Relaxed point defects in BaZnAsF (P4/nmm)

Each is one defect in a periodic cell, named by the atoms that it adds and removes. Nearby atoms may have rearranged, and its site needn't be the most stable one. Unless it was free, the lattice is the bulk crystal's, which may come from another functional.

Zn in place of one F atom (As16Ba16F15Zn17, charge +1), loosely relaxed in r2SCAN+rVV10:
64
Lattice="-8.4299 -8.4299 0 8.4299 -8.4299 0 0 -8.4299 9.4748" pbc="T T T"
F -0.977 -15.807 0.044
F -1.058 -11.595 0.011
F 3.174 -11.515 0.027
F 5.276 -9.466 0.002
F -1.069 -7.377 0.009
F 3.169 -7.377 0.021
F 5.277 -5.285 0.002
F -1.059 -3.159 0.01
F 3.175 -3.241 0.027
Ba 1.057 -11.602 1.548
Ba -3.232 -7.375 1.482
Ba 1.056 -3.149 1.547
Ba -3.159 -11.607 1.584
Ba 5.271 -11.574 1.583
Ba 1.056 -7.375 1.564
Ba 5.27 -7.375 1.57
Ba 0.917 -15.804 1.893
As 3.153 -13.707 3.245
As -5.277 -9.472 3.243
As -1.049 -9.466 3.226
As -1.05 -5.281 3.234
As -1.093 -17.93 3.305
As -5.281 -13.697 3.294
As -1.094 -13.679 3.308
As 3.151 -9.474 3.296
Zn 1.047 -17.92 4.74
Zn -7.387 -13.666 4.717
Zn 1.044 -13.688 4.741
Zn 5.278 -13.742 4.688
Zn -1.039 -11.555 4.727
Zn 3.171 -11.628 4.72
Zn 7.395 -11.621 4.733
Zn -5.26 -11.549 4.72
Zn -3.149 -9.451 4.685
Zn 1.041 -9.518 4.71
Zn -1.079 -7.377 4.71
Zn -5.248 -15.8 4.787
Zn -1.121 -15.808 4.821
Zn 3.178 -15.808 4.751
Zn -3.176 -13.698 4.755
Zn 5.255 -9.487 4.754
As 1.052 -19.997 6.202
As 1.045 -15.806 6.194
As 5.281 -15.814 6.203
As 5.313 -11.655 6.168
As 1.051 -11.613 6.2
As -3.117 -11.532 6.172
As 1.045 -7.38 6.208
As -3.188 -15.808 6.28
Ba -5.14 -18.214 7.766
Ba -5.144 -13.405 7.768
Ba -1.055 -22.124 7.926
Ba -1.043 -17.917 7.93
Ba 3.167 -17.864 7.91
Ba 3.168 -13.751 7.909
Ba -1.043 -13.697 7.929
Ba -1.057 -9.491 7.925
Zn -6.459 -15.815 8.636
F 1.069 -22.147 9.466
F -7.362 -17.898 9.462
F -3.196 -17.936 9.46
F 1.061 -17.909 9.471
F -3.197 -13.676 9.459
F 1.061 -13.702 9.47

Zn in place of one As atom (As15Ba16F16Zn17, charge +1), relaxed in r2SCAN+rVV10:
64
Lattice="-8.4299 -8.4299 0 8.4299 -8.4299 0 0 -8.4299 9.4748" pbc="T T T"
F -1.04 -15.807 0.031
F -3.157 -13.694 0.007
F 1.06 -13.691 0.034
F 3.167 -11.584 0.005
F -7.37 -9.489 0.035
F -3.173 -9.475 0
F 5.28 -9.494 0.023
F -5.279 -7.377 0.025
F -3.179 -5.268 0.018
F -1.067 -3.18 0.011
Ba 1.051 -11.545 1.515
Ba 1.056 -7.375 1.539
Ba 1.055 -3.207 1.515
Ba 1.053 -15.804 1.599
Ba -3.173 -11.581 1.551
Ba 5.26 -11.598 1.576
Ba -3.165 -7.376 1.559
Ba 5.27 -7.375 1.559
As -1.089 -13.672 3.248
As -1.046 -17.892 3.307
As -5.279 -13.702 3.251
As -5.259 -9.472 3.301
As -1.049 -9.475 3.251
As 3.164 -9.492 3.261
As -1.063 -5.263 3.254
As 3.126 -13.752 3.355
Zn 1.06 -18.133 4.593
Zn 0.982 -13.487 4.594
Zn -3.171 -17.901 4.745
Zn -3.179 -13.698 4.73
Zn -5.245 -11.619 4.738
Zn -1.088 -11.557 4.737
Zn 7.35 -11.616 4.749
Zn 1.057 -9.464 4.698
Zn 1.049 -5.289 4.697
Zn 5.289 -13.716 4.761
Zn 3.171 -11.574 4.757
Zn -3.129 -9.476 4.752
Zn -1.012 -7.374 4.752
Zn 3.136 -7.373 4.756
Zn -1.122 -15.758 4.905
Zn 3.296 -15.848 4.962
Zn 1.087 -15.808 5.88
As 1.054 -20.008 6.22
As -3.245 -15.798 6.227
As -3.164 -11.592 6.222
As 1.038 -11.607 6.22
As 5.267 -11.59 6.224
As 1.061 -7.377 6.205
As 5.407 -15.81 6.256
Ba -1.034 -22.13 7.948
Ba -5.285 -17.909 7.929
Ba -1.098 -17.907 7.884
Ba 3.218 -17.919 7.891
Ba -5.282 -13.705 7.932
Ba -1.107 -13.694 7.897
Ba 3.211 -13.704 7.881
Ba -1.034 -9.484 7.949
F 1.056 -17.866 9.381
F -1.047 -15.805 9.438
F 3.16 -15.808 9.441
F 1.054 -13.744 9.382
F -1.062 -19.994 9.469
F 3.16 -11.607 9.462

Zn in place of one As atom (As15Ba16F16Zn17, charge -1), relaxed in r2SCAN+rVV10:
64
Lattice="-8.4299 -8.4299 0 8.4299 -8.4299 0 0 -8.4299 9.4748" pbc="T T T"
F -1.039 -15.829 0.039
F -3.181 -13.675 0.009
F 1.061 -13.713 0.026
F -7.371 -9.471 0.019
F -5.28 -7.396 0.033
Ba 1.052 -11.567 1.547
Ba 5.279 -11.548 1.543
Ba 1.056 -7.371 1.536
Ba 1.052 -15.791 1.649
Ba -3.191 -11.535 1.569
Ba -3.166 -7.353 1.572
Ba 5.271 -7.356 1.576
Ba 1.048 -3.148 1.565
As -5.282 -13.653 3.246
As -1.093 -13.58 3.171
As 3.188 -13.586 3.2
As -1.067 -9.42 3.249
As 3.154 -9.423 3.249
As -1.039 -5.244 3.236
As -1.039 -17.867 3.332
As -5.348 -9.379 3.415
Zn -5.287 -15.783 4.747
Zn -3.135 -13.714 4.678
Zn 5.268 -13.71 4.686
Zn -1.043 -11.57 4.691
Zn 3.148 -11.563 4.703
Zn 7.379 -11.614 4.738
Zn -3.169 -9.462 4.738
Zn 1.051 -9.519 4.72
Zn 5.271 -9.478 4.722
Zn 1.056 -5.376 4.725
Zn 1.037 -13.826 4.763
Zn -5.285 -11.597 4.763
Zn -1.017 -7.353 4.756
Zn 0.992 -18.133 4.925
Zn -1.028 -15.69 4.887
Zn 3.196 -15.617 4.92
Zn 1.091 -15.974 6.027
As -3.22 -15.809 6.197
As 5.372 -15.799 6.22
As -3.147 -11.614 6.19
As 1.053 -11.638 6.181
As 5.264 -11.615 6.192
As 1.068 -7.455 6.215
As 1.046 -20.234 6.254
Ba 3.172 -17.934 7.842
Ba -1.049 -22.159 7.95
Ba -5.284 -17.919 7.896
Ba -1.063 -17.938 7.864
Ba -5.266 -13.732 7.929
Ba -1.06 -13.713 7.852
Ba 3.185 -13.702 7.871
Ba -1.031 -9.493 7.903
F 1.054 -17.898 9.432
F -1.046 -15.809 9.429
F 3.162 -15.81 9.437
F 1.055 -13.717 9.411
F -1.078 -20.009 9.469
F 3.17 -20.017 9.452
F -3.184 -17.88 9.467
F 5.284 -17.882 9.454
F -3.137 -13.692 9.463
F -1.038 -11.604 9.456
F 3.139 -11.584 9.471

Zn in place of one As atom (As15Ba16F16Zn17, charge -3), relaxed in r2SCAN+rVV10:
64
Lattice="-8.4299 -8.4299 0 8.4299 -8.4299 0 0 -8.4299 9.4748" pbc="T T T"
F -1.033 -15.806 0.007
F -5.293 -7.376 0.006
F -1.12 -7.375 0.049
F 1.051 -9.542 0.05
F 3.225 -7.376 0.058
F 1.051 -5.209 0.05
Ba -3.161 -11.594 1.522
Ba 5.269 -11.588 1.523
Ba 1.05 -7.377 1.496
Ba 1.054 -11.625 1.594
Ba -3.203 -7.377 1.601
Ba 5.31 -7.377 1.606
Ba 1.053 -3.127 1.595
Ba 1.051 -15.807 1.66
As -1.082 -17.979 3.192
As -1.077 -13.636 3.193
As 3.201 -13.643 3.184
As -5.24 -9.547 3.182
As -1.047 -9.466 3.248
As 3.153 -9.466 3.248
As -1.038 -5.287 3.248
As -5.265 -13.715 3.252
Zn -1.029 -20.005 4.701
Zn -3.122 -17.895 4.68
Zn -3.111 -13.718 4.686
Zn 5.238 -13.719 4.68
Zn -5.297 -11.566 4.707
Zn -1.031 -11.605 4.704
Zn 3.133 -11.615 4.696
Zn -3.206 -9.463 4.68
Zn 1.051 -9.46 4.73
Zn 1.063 -5.288 4.73
Zn -5.284 -15.807 4.763
Zn -1.049 -7.376 4.756
Zn 1.055 -17.7 4.858
Zn -0.845 -15.798 4.918
Zn 2.945 -15.805 4.917
Zn 1.066 -13.911 4.859
As 1.054 -20.074 6.185
As -3.183 -15.808 6.167
As 5.284 -15.806 6.165
As -3.162 -11.587 6.176
As 5.268 -11.594 6.174
As 1.054 -11.535 6.181
As 1.047 -7.373 6.228
Zn 1.05 -15.805 6.456
Ba -1.05 -22.137 7.887
Ba -5.272 -17.906 7.89
Ba -1.028 -17.893 7.884
Ba 3.134 -17.89 7.891
Ba -5.273 -13.705 7.889
Ba -1.027 -13.717 7.885
Ba 3.133 -13.721 7.892
Ba -1.052 -9.476 7.888
F -1.039 -20.03 9.445
F 3.148 -20.029 9.446
F -3.168 -17.894 9.449
F -3.168 -13.717 9.448
F -1.039 -11.583 9.445
F 3.146 -11.584 9.446
F 1.054 -22.152 9.471
F -7.377 -17.889 9.471
F 5.279 -17.891 9.453
F 5.279 -13.721 9.451

Zn in place of one As atom (As15Ba16F16Zn17, charge -2, atomic moments summing to 0.4 μB), relaxed in r2SCAN+rVV10:
64
Lattice="-8.4299 -8.4299 0 8.4299 -8.4299 0 0 -8.4299 9.4748" pbc="T T T"
F -1.038 -15.795 0.017
F 1.055 -13.715 0.004
F -7.374 -9.465 0.003
F 1.053 -9.513 0.004
F -5.286 -7.365 0.013
F -1.084 -7.374 0.014
F 3.19 -7.374 0.014
F 1.053 -5.252 0.008
Ba -3.151 -11.617 1.531
Ba 5.252 -11.617 1.545
Ba 1.053 -7.391 1.527
Ba 1.054 -15.82 1.639
Ba 1.053 -11.618 1.583
Ba -3.185 -7.397 1.584
Ba 5.288 -7.398 1.586
Ba 1.052 -3.157 1.568
As -1.079 -18.011 3.187
As -5.272 -13.756 3.244
As -5.241 -9.578 3.187
As -1.041 -9.515 3.247
As -1.049 -5.319 3.246
As -1.049 -13.722 3.268
As 3.153 -13.741 3.285
As 3.154 -9.511 3.253
Zn -3.126 -17.889 4.68
Zn -7.375 -13.673 4.718
Zn -3.144 -13.707 4.705
Zn 5.259 -13.711 4.711
Zn -5.289 -11.6 4.692
Zn -1.032 -11.61 4.732
Zn 3.138 -11.614 4.728
Zn 7.388 -11.597 4.703
Zn -3.188 -9.461 4.682
Zn 1.055 -9.403 4.732
Zn -1.035 -7.396 4.749
Zn 1.055 -17.732 4.794
Zn 3.142 -7.393 4.764
Zn 3.07 -15.866 4.908
Zn -0.95 -15.832 4.905
Zn 1.042 -13.689 4.93
As 1.054 -19.998 6.176
As -3.208 -15.798 6.188
As 5.329 -15.804 6.192
As -3.17 -11.572 6.183
As 5.272 -11.573 6.187
As 1.057 -11.44 6.217
As 1.051 -7.311 6.221
Zn 1.059 -15.722 6.257
Ba -1.042 -22.121 7.894
Ba -5.268 -17.889 7.905
Ba -1.039 -17.888 7.869
Ba 3.15 -17.892 7.878
Ba -5.279 -13.691 7.891
Ba -1.043 -13.696 7.876
Ba 3.151 -13.696 7.871
Ba -1.055 -9.462 7.912
F -3.152 -17.912 9.449
F 3.161 -11.587 9.449
F -1.034 -20.019 9.455
F 3.141 -20.025 9.462
F 5.26 -17.919 9.46
F -3.177 -13.724 9.458
F 5.282 -13.727 9.451
F -1.06 -11.591 9.456

One Zn vacancy (As32Ba32F32Zn31, charge -2), relaxed in r2SCAN+rVV10:
127
Lattice="8.4299 8.4299 -9.4748 8.4299 -8.4299 -9.4748 -8.4299 8.4299 -9.4748" pbc="T T T"
As 7.38 7.392 -25.147
Zn 11.59 5.268 -23.766
Zn 7.412 5.309 -23.702
Zn 5.279 7.39 -23.688
Zn 5.278 11.579 -23.688
Zn 7.372 9.485 -23.627
As 5.268 5.269 -22.218
As 9.491 5.283 -22.238
As 5.227 9.484 -22.198
Ba 3.161 3.158 -20.493
Ba 7.38 3.16 -20.508
Ba 11.591 3.169 -20.532
Ba 3.161 7.38 -20.513
Ba 7.376 7.385 -20.529
Ba 3.161 11.589 -20.513
F 11.591 1.054 -18.957
F 9.489 3.159 -18.951
F 13.693 3.159 -18.952
F 3.161 5.277 -18.961
F 7.377 5.265 -18.951
F 3.162 9.484 -18.951
F 3.161 13.691 -18.962
F 3.161 1.055 -18.937
F 7.365 1.054 -18.935
F 1.049 3.156 -18.937
F 5.272 3.156 -18.937
F 1.056 7.376 -18.944
F 5.266 7.376 -18.944
F 7.363 9.484 -18.937
F 1.056 11.592 -18.944
F 5.266 11.592 -18.944
Ba 9.478 1.054 -17.378
Ba 13.704 1.055 -17.378
Ba 1.065 5.265 -17.363
Ba 5.258 5.265 -17.363
Ba 9.485 5.267 -17.396
Ba 1.062 9.484 -17.378
Ba 5.261 9.484 -17.377
Ba 1.065 13.703 -17.364
Ba 1.081 1.055 -17.319
Ba 5.241 1.054 -17.32
As 3.162 -1.128 -15.719
As 11.592 -1.055 -15.693
As 7.374 -1.038 -15.672
As -1.05 3.147 -15.671
As 7.373 3.146 -15.671
As 3.162 3.235 -15.718
As 11.591 3.162 -15.694
As -1.057 7.374 -15.685
As 3.161 7.415 -15.698
As 7.38 7.374 -15.685
As -1.057 11.595 -15.685
As 3.162 11.553 -15.698
Zn 3.159 5.27 -14.292
Zn 11.591 -3.154 -14.223
Zn 7.339 -3.121 -14.228
Zn 9.475 -1.041 -14.214
Zn 1.198 -0.907 -14.206
Zn 5.125 -0.908 -14.206
Zn 7.38 1.054 -14.153
Zn 11.591 1.054 -14.202
Zn 1.198 3.016 -14.206
Zn 5.125 3.016 -14.206
Zn 9.475 3.148 -14.214
Zn -1.019 5.23 -14.227
Zn 7.339 5.229 -14.227
Zn 11.59 5.262 -14.224
Zn -3.153 7.368 -14.2
Zn 1.065 7.366 -14.191
Zn 5.258 7.366 -14.191
Zn 9.476 7.368 -14.2
Zn -1.049 9.484 -14.232
Zn 3.161 9.484 -14.239
Zn 7.371 9.484 -14.231
Zn -3.153 11.6 -14.201
Zn 1.065 11.603 -14.192
As 5.26 -3.148 -12.763
As 1.061 5.256 -12.762
As 5.259 5.256 -12.763
As 9.484 -3.16 -12.743
As 0.964 1.055 -12.702
As 5.359 1.054 -12.701
As 9.525 1.054 -12.724
As -3.163 5.269 -12.743
As 9.484 5.268 -12.743
As -3.164 9.485 -12.74
As 1.049 9.485 -12.736
As 5.273 9.484 -12.736
Ba 3.161 -1.024 -11.112
Ba 7.377 -1.045 -11.054
Ba 3.161 3.133 -11.112
Ba -1.055 3.153 -11.054
Ba 7.376 3.153 -11.054
Ba 3.161 7.37 -11.056
Ba 7.372 -5.27 -11.034
Ba -5.269 7.381 -11.018
Ba -1.05 7.379 -11.034
Ba 7.372 7.379 -11.034
F 7.387 -7.375 -9.46
F 7.376 -3.165 -9.476
F 3.161 -3.147 -9.501
F 1.06 -1.056 -9.488
F 5.262 -1.056 -9.488
F 3.161 1.054 -9.496
F 7.39 1.054 -9.463
F 1.06 3.164 -9.488
F 5.262 3.164 -9.489
F -1.053 5.273 -9.476
F 3.161 5.255 -9.501
F 7.376 5.273 -9.476
F -7.381 7.383 -9.461
F -3.158 7.383 -9.462
F 1.059 7.38 -9.476
F 5.263 7.38 -9.476
Ba 5.267 -3.162 -7.921
Ba 1.056 1.054 -7.935
Ba 5.266 1.054 -7.935
Ba -3.172 5.273 -7.888
Ba 1.056 5.271 -7.921
Ba 5.267 5.271 -7.921
As 3.162 -1.051 -6.212
As -1.05 3.165 -6.21
As 3.161 3.16 -6.213
Zn 3.161 1.054 -4.751
Zn -3.171 3.172 -4.716
Zn 1.046 3.17 -4.725
As 1.057 1.055 -3.265
